Relaxed structures from a DFT study of an adlayer of NH2 on Ru(0001)

They can include metastable forms and reference structures, such as a clean host or a free molecule. Learned potentials proposed many of the starting structures, and made any amorphous part.

A slab (H2NRu64), relaxed in rev-vdW-DF2 with the first 32 atoms held:
67
Lattice="10.8425 0 0 -5.4212 9.3898 0 0 0 22.5" pbc="T T F"
Ru 0 1.565 6
Ru 2.711 1.565 6
Ru 5.421 1.565 6
Ru 8.132 1.565 6
Ru -1.355 3.912 6
Ru 1.355 3.912 6
Ru 4.066 3.912 6
Ru 6.777 3.912 6
Ru -2.711 6.26 6
Ru 0 6.26 6
Ru 2.711 6.26 6
Ru 5.421 6.26 6
Ru -4.066 8.607 6
Ru -1.355 8.607 6
Ru 1.355 8.607 6
Ru 4.066 8.607 6
Ru 1.355 0.783 8.138
Ru 4.066 0.783 8.138
Ru 6.777 0.783 8.138
Ru 9.487 0.783 8.138
Ru 0 3.13 8.138
Ru 2.711 3.13 8.138
Ru 5.421 3.13 8.138
Ru 8.132 3.13 8.138
Ru -1.355 5.477 8.138
Ru 1.355 5.477 8.138
Ru 4.066 5.477 8.138
Ru 6.777 5.477 8.138
Ru -2.711 7.825 8.138
Ru 0 7.825 8.138
Ru 2.711 7.825 8.138
Ru 5.421 7.825 8.138
Ru 0.006 1.561 10.268
Ru 2.72 1.56 10.268
Ru 5.418 1.568 10.269
Ru 8.146 1.566 10.268
Ru -1.343 3.905 10.263
Ru 1.363 3.906 10.275
Ru 4.066 3.903 10.26
Ru 6.783 3.9 10.265
Ru -2.699 6.251 10.267
Ru 0.004 6.254 10.266
Ru 2.72 6.255 10.269
Ru 5.425 6.252 10.268
Ru -4.059 8.605 10.267
Ru -1.347 8.605 10.269
Ru 1.363 8.591 10.27
Ru 4.072 8.604 10.269
Ru 6.778 0.72 12.299
Ru 1.358 0.781 12.335
Ru 4.06 0.767 12.336
Ru 9.499 0.769 12.333
Ru 0 3.122 12.33
Ru 2.717 3.124 12.33
Ru -1.347 5.481 12.329
Ru 1.358 5.472 12.332
Ru 4.067 5.479 12.328
Ru 6.784 5.531 12.312
Ru -2.707 7.829 12.328
Ru -0.003 7.81 12.331
Ru 2.721 7.81 12.333
Ru 5.423 7.83 12.33
Ru 5.459 3.124 12.398
Ru 8.1 3.118 12.399
N 6.779 3.067 14.046
H 6.779 2.235 14.646
H 6.779 3.888 14.659

A slab (H8N4Ru64), relaxed in rev-vdW-DF2 with the first 32 atoms held:
76
Lattice="10.8425 0 0 -5.4212 9.3898 0 0 0 22.5" pbc="T T F"
Ru 0 1.565 6
Ru 2.711 1.565 6
Ru 5.421 1.565 6
Ru 8.132 1.565 6
Ru -1.355 3.912 6
Ru 1.355 3.912 6
Ru 4.066 3.912 6
Ru 6.777 3.912 6
Ru -2.711 6.26 6
Ru 0 6.26 6
Ru 2.711 6.26 6
Ru 5.421 6.26 6
Ru -4.066 8.607 6
Ru -1.355 8.607 6
Ru 1.355 8.607 6
Ru 4.066 8.607 6
Ru 1.355 0.783 8.138
Ru 4.066 0.783 8.138
Ru 6.777 0.783 8.138
Ru 9.487 0.783 8.138
Ru 0 3.13 8.138
Ru 2.711 3.13 8.138
Ru 5.421 3.13 8.138
Ru 8.132 3.13 8.138
Ru -1.355 5.477 8.138
Ru 1.355 5.477 8.138
Ru 4.066 5.477 8.138
Ru 6.777 5.477 8.138
Ru -2.711 7.825 8.138
Ru 0 7.825 8.138
Ru 2.711 7.825 8.138
Ru 5.421 7.825 8.138
Ru 0.007 1.562 10.264
Ru 2.713 1.565 10.27
Ru 5.429 1.565 10.261
Ru 8.137 1.585 10.287
Ru -1.36 3.898 10.273
Ru 1.365 3.902 10.267
Ru 4.066 3.899 10.259
Ru 6.779 3.896 10.253
Ru -2.708 6.242 10.258
Ru 5.432 6.249 10.261
Ru 0 6.263 10.251
Ru 2.707 6.26 10.266
Ru -4.066 8.61 10.269
Ru -1.328 8.596 10.28
Ru 1.352 8.593 10.252
Ru 4.068 8.594 10.265
Ru 6.749 0.68 12.33
Ru 9.503 0.715 12.3
Ru 1.351 0.775 12.331
Ru 4.01 0.8 12.312
Ru 2.716 3.118 12.327
Ru 1.419 5.46 12.306
Ru 4.076 5.469 12.318
Ru 6.776 5.528 12.308
Ru -1.331 5.558 12.333
Ru 2.753 7.759 12.312
Ru 5.424 7.813 12.327
Ru -2.759 7.861 12.302
Ru -0.039 3.109 12.361
Ru 5.462 3.129 12.367
Ru 8.134 3.106 12.585
Ru 0.001 7.812 12.616
N -1.201 3.038 14.082
N 6.627 3.162 14.084
N -0.755 6.502 14.104
N 0.734 9.139 14.101
H 5.42 0.159 14.689
H -1.165 2.199 14.67
H 6.627 2.343 14.698
H -1.208 3.864 14.687
H 6.596 4.009 14.661
H -0.02 6.09 14.69
H -1.468 6.919 14.711
H 1.449 8.723 14.708

A slab (H8N4Ru64), relaxed in rev-vdW-DF2 with the first 32 atoms held:
76
Lattice="10.8425 0 0 -5.4212 9.3898 0 0 0 22.5" pbc="T T F"
Ru 0 1.565 6
Ru 2.711 1.565 6
Ru 5.421 1.565 6
Ru 8.132 1.565 6
Ru -1.355 3.912 6
Ru 1.355 3.912 6
Ru 4.066 3.912 6
Ru 6.777 3.912 6
Ru -2.711 6.26 6
Ru 0 6.26 6
Ru 2.711 6.26 6
Ru 5.421 6.26 6
Ru -4.066 8.607 6
Ru -1.355 8.607 6
Ru 1.355 8.607 6
Ru 4.066 8.607 6
Ru 1.355 0.783 8.138
Ru 4.066 0.783 8.138
Ru 6.777 0.783 8.138
Ru 9.487 0.783 8.138
Ru 0 3.13 8.138
Ru 2.711 3.13 8.138
Ru 5.421 3.13 8.138
Ru 8.132 3.13 8.138
Ru -1.355 5.477 8.138
Ru 1.355 5.477 8.138
Ru 4.066 5.477 8.138
Ru 6.777 5.477 8.138
Ru -2.711 7.825 8.138
Ru 0 7.825 8.138
Ru 2.711 7.825 8.138
Ru 5.421 7.825 8.138
Ru 5.428 1.549 10.269
Ru 0.001 1.582 10.29
Ru 2.719 1.565 10.261
Ru 8.131 1.562 10.263
Ru -1.352 3.896 10.257
Ru 1.353 3.896 10.269
Ru 4.065 3.904 10.265
Ru 6.782 3.908 10.264
Ru -2.698 6.247 10.26
Ru 0.003 6.229 10.266
Ru 2.71 6.252 10.255
Ru 5.428 6.254 10.256
Ru -4.059 8.588 10.264
Ru -1.363 8.609 10.267
Ru 1.376 8.61 10.264
Ru 4.065 8.601 10.263
Ru 1.357 0.716 12.304
Ru 9.471 0.713 12.313
Ru 4.062 0.765 12.33
Ru 6.766 0.771 12.337
Ru 5.425 3.046 12.296
Ru -1.361 5.528 12.313
Ru 4.145 5.455 12.346
Ru -2.711 7.814 12.322
Ru -0.044 7.853 12.287
Ru 5.431 7.86 12.307
Ru 2.674 3.1 12.366
Ru 8.17 3.113 12.363
Ru 6.75 5.468 12.381
Ru 1.372 5.552 12.356
Ru 2.693 7.79 12.388
Ru 0.002 3.095 12.591
N 5.418 5.377 14.039
N -1.51 3.122 14.082
N 1.512 3.063 14.086
N 1.958 6.693 14.054
H 5.433 4.532 14.62
H 1.25 7.142 14.642
H 1.54 2.23 14.684
H 9.309 2.301 14.697
H 1.506 3.896 14.684
H -1.531 3.964 14.668
H 5.463 6.195 14.656
H 2.693 6.306 14.655

A slab (H8N4Ru64), relaxed in rev-vdW-DF2 with the first 32 atoms held:
76
Lattice="10.8425 0 0 -5.4212 9.3898 0 0 0 22.5" pbc="T T F"
Ru 0 1.565 6
Ru 2.711 1.565 6
Ru 5.421 1.565 6
Ru 8.132 1.565 6
Ru -1.355 3.912 6
Ru 1.355 3.912 6
Ru 4.066 3.912 6
Ru 6.777 3.912 6
Ru -2.711 6.26 6
Ru 0 6.26 6
Ru 2.711 6.26 6
Ru 5.421 6.26 6
Ru -4.066 8.607 6
Ru -1.355 8.607 6
Ru 1.355 8.607 6
Ru 4.066 8.607 6
Ru 1.355 0.783 8.138
Ru 4.066 0.783 8.138
Ru 6.777 0.783 8.138
Ru 9.487 0.783 8.138
Ru 0 3.13 8.138
Ru 2.711 3.13 8.138
Ru 5.421 3.13 8.138
Ru 8.132 3.13 8.138
Ru -1.355 5.477 8.138
Ru 1.355 5.477 8.138
Ru 4.066 5.477 8.138
Ru 6.777 5.477 8.138
Ru -2.711 7.825 8.138
Ru 0 7.825 8.138
Ru 2.711 7.825 8.138
Ru 5.421 7.825 8.138
Ru 0.015 1.566 10.27
Ru 2.712 1.573 10.252
Ru 5.428 1.568 10.261
Ru 8.137 1.573 10.264
Ru -1.343 3.909 10.267
Ru 1.373 3.91 10.265
Ru 4.052 3.898 10.281
Ru 6.794 3.91 10.262
Ru -2.697 6.255 10.267
Ru -0.002 6.258 10.266
Ru 2.713 6.255 10.265
Ru 5.434 6.254 10.264
Ru -4.054 8.609 10.262
Ru -1.345 8.595 10.262
Ru 1.354 8.597 10.257
Ru 4.064 8.606 10.263
Ru 6.761 0.688 12.349
Ru 1.292 0.764 12.315
Ru 4.007 0.848 12.319
Ru 9.494 0.762 12.32
Ru -0.053 3.08 12.315
Ru -1.358 5.495 12.329
Ru 4.127 5.518 12.305
Ru 6.802 5.546 12.311
Ru -2.715 7.82 12.323
Ru 2.769 7.8 12.306
Ru 5.426 7.831 12.322
Ru 8.107 3.129 12.4
Ru 5.518 3.166 12.357
Ru 1.382 5.43 12.354
Ru 0.008 7.855 12.379
Ru 2.701 3.14 12.601
N 3.461 1.813 14.088
N 6.789 3.112 14.067
N 1.956 4.45 14.092
N 0.691 8.974 14.055
H 1.401 8.527 14.642
H 2.741 1.395 14.685
H 4.178 2.247 14.68
H 6.839 2.273 14.652
H 6.831 3.941 14.666
H 1.218 4.058 14.687
H 2.664 4.884 14.694
H -0.053 9.344 14.654

A slab (H8N4Ru64), relaxed in rev-vdW-DF2 with the first 32 atoms held:
76
Lattice="10.8425 0 0 -5.4212 9.3898 0 0 0 22.5" pbc="T T F"
Ru 0 1.565 6
Ru 2.711 1.565 6
Ru 5.421 1.565 6
Ru 8.132 1.565 6
Ru -1.355 3.912 6
Ru 1.355 3.912 6
Ru 4.066 3.912 6
Ru 6.777 3.912 6
Ru -2.711 6.26 6
Ru 0 6.26 6
Ru 2.711 6.26 6
Ru 5.421 6.26 6
Ru -4.066 8.607 6
Ru -1.355 8.607 6
Ru 1.355 8.607 6
Ru 4.066 8.607 6
Ru 1.355 0.783 8.138
Ru 4.066 0.783 8.138
Ru 6.777 0.783 8.138
Ru 9.487 0.783 8.138
Ru 0 3.13 8.138
Ru 2.711 3.13 8.138
Ru 5.421 3.13 8.138
Ru 8.132 3.13 8.138
Ru -1.355 5.477 8.138
Ru 1.355 5.477 8.138
Ru 4.066 5.477 8.138
Ru 6.777 5.477 8.138
Ru -2.711 7.825 8.138
Ru 0 7.825 8.138
Ru 2.711 7.825 8.138
Ru 5.421 7.825 8.138
Ru 0.011 1.554 10.26
Ru 2.718 1.564 10.26
Ru 5.434 1.568 10.264
Ru 8.137 1.587 10.282
Ru -1.357 3.911 10.26
Ru 1.37 3.906 10.268
Ru 4.065 3.895 10.264
Ru 6.783 3.9 10.258
Ru -2.701 6.241 10.264
Ru 0 6.255 10.26
Ru 2.705 6.257 10.266
Ru 5.44 6.257 10.267
Ru -4.057 8.613 10.265
Ru -1.341 8.598 10.27
Ru 1.36 8.595 10.26
Ru 4.07 8.599 10.267
Ru 9.496 0.704 12.302
Ru 1.354 0.767 12.329
Ru 4.016 0.814 12.298
Ru -0.077 3.099 12.325
Ru -1.372 5.542 12.319
Ru 4.116 5.504 12.287
Ru 6.815 5.535 12.316
Ru -2.718 7.836 12.326
Ru 2.773 7.792 12.312
Ru 5.437 7.832 12.327
Ru 6.756 0.683 12.357
Ru 5.478 3.13 12.364
Ru 2.692 3.16 12.396
Ru 1.389 5.439 12.384
Ru 0.012 7.849 12.38
Ru 8.122 3.136 12.596
N 2.126 4.357 14.048
N -1.193 3.09 14.083
N 6.617 3.146 14.097
N 0.594 9.02 14.055
H 5.257 0.011 14.631
H 2.859 4.77 14.633
H -1.189 2.257 14.681
H 6.615 2.317 14.698
H -1.198 3.923 14.683
H 1.423 3.927 14.655
H 6.592 3.985 14.685
H 1.281 8.578 14.675

A slab (H12N6Ru64), relaxed in rev-vdW-DF2 with the first 32 atoms held:
82
Lattice="10.8425 0 0 -5.4212 9.3898 0 0 0 22.5" pbc="T T F"
Ru 0 1.565 6
Ru 2.711 1.565 6
Ru 5.421 1.565 6
Ru 8.132 1.565 6
Ru -1.355 3.912 6
Ru 1.355 3.912 6
Ru 4.066 3.912 6
Ru 6.777 3.912 6
Ru -2.711 6.26 6
Ru 0 6.26 6
Ru 2.711 6.26 6
Ru 5.421 6.26 6
Ru -4.066 8.607 6
Ru -1.355 8.607 6
Ru 1.355 8.607 6
Ru 4.066 8.607 6
Ru 1.355 0.783 8.138
Ru 4.066 0.783 8.138
Ru 6.777 0.783 8.138
Ru 9.487 0.783 8.138
Ru 0 3.13 8.138
Ru 2.711 3.13 8.138
Ru 5.421 3.13 8.138
Ru 8.132 3.13 8.138
Ru -1.355 5.477 8.138
Ru 1.355 5.477 8.138
Ru 4.066 5.477 8.138
Ru 6.777 5.477 8.138
Ru -2.711 7.825 8.138
Ru 0 7.825 8.138
Ru 2.711 7.825 8.138
Ru 5.421 7.825 8.138
Ru 6.792 3.909 10.249
Ru 1.353 8.598 10.25
Ru 0.015 1.56 10.256
Ru 2.71 1.572 10.252
Ru 5.428 1.562 10.251
Ru 8.133 1.589 10.281
Ru -1.366 3.907 10.268
Ru 1.37 3.898 10.268
Ru 4.05 3.896 10.279
Ru -2.707 6.25 10.258
Ru 0.009 6.27 10.264
Ru 2.712 6.261 10.259
Ru 5.436 6.254 10.261
Ru -4.06 8.613 10.261
Ru -1.324 8.593 10.283
Ru 4.063 8.597 10.26
Ru 6.746 0.684 12.327
Ru 9.49 0.709 12.29
Ru 1.291 0.755 12.308
Ru 4.002 0.857 12.32
Ru -0.086 3.089 12.327
Ru 5.52 3.154 12.32
Ru 1.428 5.423 12.329
Ru 4.13 5.515 12.297
Ru 6.79 5.545 12.304
Ru -1.338 5.57 12.335
Ru 2.758 7.781 12.304
Ru 5.421 7.825 12.327
Ru -2.766 7.855 12.293
Ru 2.714 3.134 12.603
Ru 8.134 3.129 12.603
Ru 0.001 7.822 12.607
N 3.464 1.814 14.097
N -1.195 3.071 14.098
N 6.617 3.147 14.098
N 1.987 4.463 14.097
N -0.798 6.542 14.101
N 0.767 9.128 14.102
H 5.448 0.127 14.696
H 2.74 1.39 14.687
H -1.196 2.233 14.69
H 4.172 2.259 14.691
H 6.652 2.313 14.694
H -1.232 3.906 14.691
H 1.277 4.01 14.682
H 6.608 3.987 14.685
H 2.709 4.877 14.696
H -0.054 6.154 14.692
H -1.521 6.961 14.695
H 1.497 8.714 14.691

A slab (H12N6Ru64), relaxed in rev-vdW-DF2 with the first 32 atoms held:
82
Lattice="10.8425 0 0 -5.4212 9.3898 0 0 0 22.5" pbc="T T F"
Ru 0 1.565 6
Ru 2.711 1.565 6
Ru 5.421 1.565 6
Ru 8.132 1.565 6
Ru -1.355 3.912 6
Ru 1.355 3.912 6
Ru 4.066 3.912 6
Ru 6.777 3.912 6
Ru -2.711 6.26 6
Ru 0 6.26 6
Ru 2.711 6.26 6
Ru 5.421 6.26 6
Ru -4.066 8.607 6
Ru -1.355 8.607 6
Ru 1.355 8.607 6
Ru 4.066 8.607 6
Ru 1.355 0.783 8.138
Ru 4.066 0.783 8.138
Ru 6.777 0.783 8.138
Ru 9.487 0.783 8.138
Ru 0 3.13 8.138
Ru 2.711 3.13 8.138
Ru 5.421 3.13 8.138
Ru 8.132 3.13 8.138
Ru -1.355 5.477 8.138
Ru 1.355 5.477 8.138
Ru 4.066 5.477 8.138
Ru 6.777 5.477 8.138
Ru -2.711 7.825 8.138
Ru 0 7.825 8.138
Ru 2.711 7.825 8.138
Ru 5.421 7.825 8.138
Ru 0.004 1.548 10.256
Ru 2.715 1.562 10.262
Ru 5.428 1.561 10.263
Ru 8.14 1.581 10.289
Ru -1.365 3.906 10.265
Ru 1.357 3.899 10.258
Ru 4.071 3.891 10.251
Ru 6.777 3.892 10.251
Ru -2.704 6.229 10.262
Ru 0.004 6.269 10.259
Ru 2.702 6.268 10.259
Ru 5.441 6.256 10.265
Ru -4.074 8.617 10.263
Ru -1.32 8.603 10.282
Ru 1.35 8.594 10.254
Ru 4.067 8.597 10.265
Ru 6.742 0.67 12.33
Ru 9.499 0.697 12.301
Ru -0.082 3.096 12.319
Ru 2.694 3.195 12.343
Ru 1.42 5.427 12.343
Ru -1.325 5.544 12.339
Ru 4.129 5.502 12.277
Ru 6.78 5.519 12.306
Ru -2.757 7.796 12.263
Ru 2.763 7.784 12.309
Ru 5.417 7.806 12.329
Ru 1.378 0.773 12.386
Ru 3.98 0.804 12.357
Ru 5.475 3.132 12.358
Ru 8.124 3.106 12.587
Ru -0.003 7.804 12.619
N 2.697 0.722 14.058
N -1.192 3.018 14.082
N 6.619 3.137 14.091
N 2.118 4.341 14.051
N -0.772 6.499 14.116
N 0.764 9.112 14.108
H 1.401 3.902 14.638
H 2.843 4.753 14.646
H 5.454 0.129 14.702
H 2.683 1.555 14.653
H -1.177 2.17 14.659
H 6.62 2.31 14.695
H -1.231 3.84 14.694
H 6.598 3.981 14.672
H -0.02 6.116 14.7
H -1.504 6.882 14.721
H 1.494 8.7 14.699
H -2.775 9.278 14.654

A slab (H12N6Ru64), relaxed in rev-vdW-DF2 with the first 32 atoms held:
82
Lattice="10.8425 0 0 -5.4212 9.3898 0 0 0 22.5" pbc="T T F"
Ru 0 1.565 6
Ru 2.711 1.565 6
Ru 5.421 1.565 6
Ru 8.132 1.565 6
Ru -1.355 3.912 6
Ru 1.355 3.912 6
Ru 4.066 3.912 6
Ru 6.777 3.912 6
Ru -2.711 6.26 6
Ru 0 6.26 6
Ru 2.711 6.26 6
Ru 5.421 6.26 6
Ru -4.066 8.607 6
Ru -1.355 8.607 6
Ru 1.355 8.607 6
Ru 4.066 8.607 6
Ru 1.355 0.783 8.138
Ru 4.066 0.783 8.138
Ru 6.777 0.783 8.138
Ru 9.487 0.783 8.138
Ru 0 3.13 8.138
Ru 2.711 3.13 8.138
Ru 5.421 3.13 8.138
Ru 8.132 3.13 8.138
Ru -1.355 5.477 8.138
Ru 1.355 5.477 8.138
Ru 4.066 5.477 8.138
Ru 6.777 5.477 8.138
Ru -2.711 7.825 8.138
Ru 0 7.825 8.138
Ru 2.711 7.825 8.138
Ru 5.421 7.825 8.138
Ru -0.002 6.26 10.247
Ru 0.01 1.554 10.258
Ru 2.716 1.564 10.264
Ru 5.426 1.563 10.262
Ru 8.132 1.585 10.284
Ru -1.364 3.901 10.265
Ru 1.361 3.908 10.264
Ru 4.066 3.894 10.258
Ru 6.78 3.887 10.257
Ru -2.705 6.246 10.252
Ru 2.706 6.259 10.259
Ru 5.425 6.269 10.265
Ru -4.076 8.605 10.252
Ru -1.327 8.595 10.288
Ru 1.352 8.584 10.264
Ru 4.076 8.579 10.257
Ru 6.74 0.684 12.324
Ru 1.337 0.842 12.311
Ru 4.011 0.814 12.306
Ru 9.518 0.775 12.275
Ru 2.712 3.123 12.322
Ru 4.071 5.409 12.3
Ru 1.404 5.455 12.304
Ru 6.774 5.473 12.277
Ru -1.337 5.563 12.327
Ru 2.787 7.771 12.334
Ru -2.811 7.855 12.32
Ru -0.041 3.131 12.362
Ru 5.456 3.113 12.368
Ru 8.133 3.101 12.599
Ru 0.002 7.814 12.602
Ru 5.412 7.801 12.632
N -1.203 3.112 14.095
N 6.624 3.131 14.091
N -0.733 6.496 14.098
N -3.904 7.818 14.109
N 3.892 7.82 14.114
N 0.683 9.166 14.096
H 5.363 0.198 14.67
H -1.157 2.289 14.705
H 6.63 2.303 14.694
H -1.221 3.955 14.676
H 6.593 3.97 14.679
H 0.004 6.07 14.672
H -1.422 6.944 14.709
H -3.906 6.987 14.712
H 3.893 6.994 14.721
H -3.908 8.657 14.701
H 1.374 8.723 14.71
H 3.905 8.662 14.703

A slab (H12N6Ru64), relaxed in rev-vdW-DF2 with the first 32 atoms held:
82
Lattice="10.8425 0 0 -5.4212 9.3898 0 0 0 22.5" pbc="T T F"
Ru 0 1.565 6
Ru 2.711 1.565 6
Ru 5.421 1.565 6
Ru 8.132 1.565 6
Ru -1.355 3.912 6
Ru 1.355 3.912 6
Ru 4.066 3.912 6
Ru 6.777 3.912 6
Ru -2.711 6.26 6
Ru 0 6.26 6
Ru 2.711 6.26 6
Ru 5.421 6.26 6
Ru -4.066 8.607 6
Ru -1.355 8.607 6
Ru 1.355 8.607 6
Ru 4.066 8.607 6
Ru 1.355 0.783 8.138
Ru 4.066 0.783 8.138
Ru 6.777 0.783 8.138
Ru 9.487 0.783 8.138
Ru 0 3.13 8.138
Ru 2.711 3.13 8.138
Ru 5.421 3.13 8.138
Ru 8.132 3.13 8.138
Ru -1.355 5.477 8.138
Ru 1.355 5.477 8.138
Ru 4.066 5.477 8.138
Ru 6.777 5.477 8.138
Ru -2.711 7.825 8.138
Ru 0 7.825 8.138
Ru 2.711 7.825 8.138
Ru 5.421 7.825 8.138
Ru 2.722 1.555 10.248
Ru 0.017 1.564 10.252
Ru 5.428 1.562 10.254
Ru 8.13 1.578 10.275
Ru -1.356 3.89 10.256
Ru 1.372 3.909 10.271
Ru 4.051 3.904 10.284
Ru 6.795 3.897 10.251
Ru -2.702 6.265 10.257
Ru 0.017 6.267 10.262
Ru 2.715 6.257 10.261
Ru 5.43 6.264 10.263
Ru -4.051 8.591 10.254
Ru -1.346 8.589 10.265
Ru 1.366 8.598 10.265
Ru 4.065 8.588 10.265
Ru 6.793 0.72 12.31
Ru 9.473 0.716 12.296
Ru 1.321 0.814 12.284
Ru 4.047 0.863 12.327
Ru -0.078 3.085 12.33
Ru 5.519 3.15 12.316
Ru -1.37 5.483 12.273
Ru 4.114 5.516 12.306
Ru 6.809 5.486 12.283
Ru 2.722 7.814 12.328
Ru 1.393 5.44 12.358
Ru -0.036 7.836 12.365
Ru 5.474 7.827 12.366
Ru 8.137 3.094 12.611
Ru 2.722 3.159 12.592
Ru -2.699 7.79 12.622
N 3.463 1.824 14.088
N -1.195 3.097 14.104
N 6.62 3.062 14.1
N 2.014 4.482 14.094
N -1.179 7.803 14.105
N -4.213 7.904 14.103
H 2.727 1.426 14.681
H 6.634 2.213 14.68
H -1.208 2.27 14.711
H 4.167 2.266 14.687
H -1.217 3.938 14.694
H 6.638 3.883 14.714
H 1.304 4.051 14.694
H 2.723 4.934 14.682
H -1.124 6.978 14.709
H 6.596 7.098 14.735
H -1.166 8.646 14.687
H -4.265 8.758 14.67

A slab (H16N8Ru64), relaxed in rev-vdW-DF2 with the first 32 atoms held:
88
Lattice="10.8425 0 0 -5.4212 9.3898 0 0 0 22.5" pbc="T T F"
Ru 0 1.565 6
Ru 2.711 1.565 6
Ru 5.421 1.565 6
Ru 8.132 1.565 6
Ru -1.355 3.912 6
Ru 1.355 3.912 6
Ru 4.066 3.912 6
Ru 6.777 3.912 6
Ru -2.711 6.26 6
Ru 0 6.26 6
Ru 2.711 6.26 6
Ru 5.421 6.26 6
Ru -4.066 8.607 6
Ru -1.355 8.607 6
Ru 1.355 8.607 6
Ru 4.066 8.607 6
Ru 1.355 0.783 8.138
Ru 4.066 0.783 8.138
Ru 6.777 0.783 8.138
Ru 9.487 0.783 8.138
Ru 0 3.13 8.138
Ru 2.711 3.13 8.138
Ru 5.421 3.13 8.138
Ru 8.132 3.13 8.138
Ru -1.355 5.477 8.138
Ru 1.355 5.477 8.138
Ru 4.066 5.477 8.138
Ru 6.777 5.477 8.138
Ru -2.711 7.825 8.138
Ru 0 7.825 8.138
Ru 2.711 7.825 8.138
Ru 5.421 7.825 8.138
Ru 0.018 1.555 10.246
Ru 2.713 1.573 10.246
Ru -4.071 8.607 10.245
Ru 4.073 8.581 10.249
Ru 5.43 1.563 10.253
Ru 8.128 1.588 10.275
Ru -1.369 3.91 10.261
Ru 1.367 3.905 10.262
Ru 4.052 3.889 10.279
Ru 6.792 3.902 10.252
Ru -2.703 6.254 10.251
Ru 0.008 6.268 10.261
Ru 2.713 6.259 10.257
Ru 5.43 6.274 10.261
Ru -1.322 8.593 10.302
Ru 1.353 8.588 10.264
Ru 6.743 0.687 12.324
Ru 1.276 0.827 12.289
Ru 9.509 0.775 12.261
Ru 4.009 0.862 12.309
Ru -0.086 3.108 12.325
Ru 5.52 3.143 12.324
Ru 1.42 5.415 12.318
Ru 4.133 5.456 12.279
Ru 6.786 5.491 12.276
Ru -1.337 5.575 12.328
Ru 2.801 7.792 12.322
Ru -2.807 7.853 12.307
Ru 2.71 3.133 12.603
Ru 8.139 3.126 12.619
Ru 0.007 7.824 12.6
Ru 5.419 7.817 12.63
N 3.459 1.808 14.098
N -1.187 3.142 14.113
N 6.619 3.122 14.109
N 1.989 4.469 14.1
N -0.767 6.529 14.101
N 3.895 7.844 14.118
N -3.893 7.858 14.109
N 0.732 9.147 14.104
H 5.409 0.153 14.687
H 2.725 1.417 14.698
H -1.178 2.322 14.727
H 4.172 2.253 14.687
H 6.658 2.282 14.697
H -1.232 3.995 14.683
H 1.275 4.02 14.684
H 6.612 3.957 14.705
H 2.723 4.854 14.705
H -0.018 6.128 14.674
H -3.893 7.027 14.712
H -1.467 6.976 14.7
H 3.933 7.034 14.746
H -3.934 8.692 14.707
H 1.441 8.702 14.693
H 3.902 8.699 14.69

A slab (H16N8Ru64), relaxed in rev-vdW-DF2 with the first 32 atoms held:
88
Lattice="10.8425 0 0 -5.4212 9.3898 0 0 0 22.5" pbc="T T F"
Ru 0 1.565 6
Ru 2.711 1.565 6
Ru 5.421 1.565 6
Ru 8.132 1.565 6
Ru -1.355 3.912 6
Ru 1.355 3.912 6
Ru 4.066 3.912 6
Ru 6.777 3.912 6
Ru -2.711 6.26 6
Ru 0 6.26 6
Ru 2.711 6.26 6
Ru 5.421 6.26 6
Ru -4.066 8.607 6
Ru -1.355 8.607 6
Ru 1.355 8.607 6
Ru 4.066 8.607 6
Ru 1.355 0.783 8.138
Ru 4.066 0.783 8.138
Ru 6.777 0.783 8.138
Ru 9.487 0.783 8.138
Ru 0 3.13 8.138
Ru 2.711 3.13 8.138
Ru 5.421 3.13 8.138
Ru 8.132 3.13 8.138
Ru -1.355 5.477 8.138
Ru 1.355 5.477 8.138
Ru 4.066 5.477 8.138
Ru 6.777 5.477 8.138
Ru -2.711 7.825 8.138
Ru 0 7.825 8.138
Ru 2.711 7.825 8.138
Ru 5.421 7.825 8.138
Ru 0.016 1.567 10.257
Ru 2.717 1.55 10.257
Ru 5.426 1.56 10.26
Ru 8.138 1.563 10.26
Ru -1.349 3.898 10.257
Ru 1.36 3.908 10.26
Ru 4.072 3.911 10.259
Ru 6.792 3.914 10.257
Ru 5.428 6.245 10.257
Ru -2.706 6.255 10.26
Ru 0.006 6.258 10.26
Ru 2.726 6.262 10.257
Ru -4.059 8.606 10.26
Ru -1.339 8.609 10.257
Ru 1.362 8.593 10.257
Ru 4.07 8.603 10.26
Ru 6.804 0.698 12.329
Ru 1.291 0.766 12.348
Ru 4.046 0.846 12.348
Ru 9.574 0.802 12.329
Ru 2.739 3.045 12.328
Ru 5.508 3.15 12.329
Ru 8.067 3.114 12.348
Ru -0.019 3.193 12.348
Ru -1.327 5.393 12.329
Ru 1.442 5.498 12.329
Ru 4.002 5.46 12.348
Ru 6.756 5.541 12.348
Ru 5.449 7.74 12.329
Ru -2.623 7.844 12.329
Ru -0.064 7.808 12.348
Ru 2.691 7.889 12.348
N 0.014 0.733 14.063
N 3.438 1.969 14.063
N 6.79 3.08 14.063
N -0.628 4.317 14.063
N 2.726 5.428 14.063
N 6.149 6.664 14.063
N -1.34 7.774 14.063
N 2.083 9.011 14.063
H 8.236 0.04 14.646
H 6.793 2.238 14.646
H 4.169 2.387 14.646
H 2.728 4.585 14.645
H 0.104 4.735 14.646
H -1.338 6.932 14.646
H -3.961 7.083 14.645
H 5.438 9.28 14.646
H 0.015 1.569 14.656
H 2.715 1.55 14.656
H -1.352 3.899 14.656
H 6.791 3.917 14.655
H 5.426 6.246 14.656
H 2.728 6.263 14.656
H -1.339 8.611 14.655
H 1.36 8.592 14.656
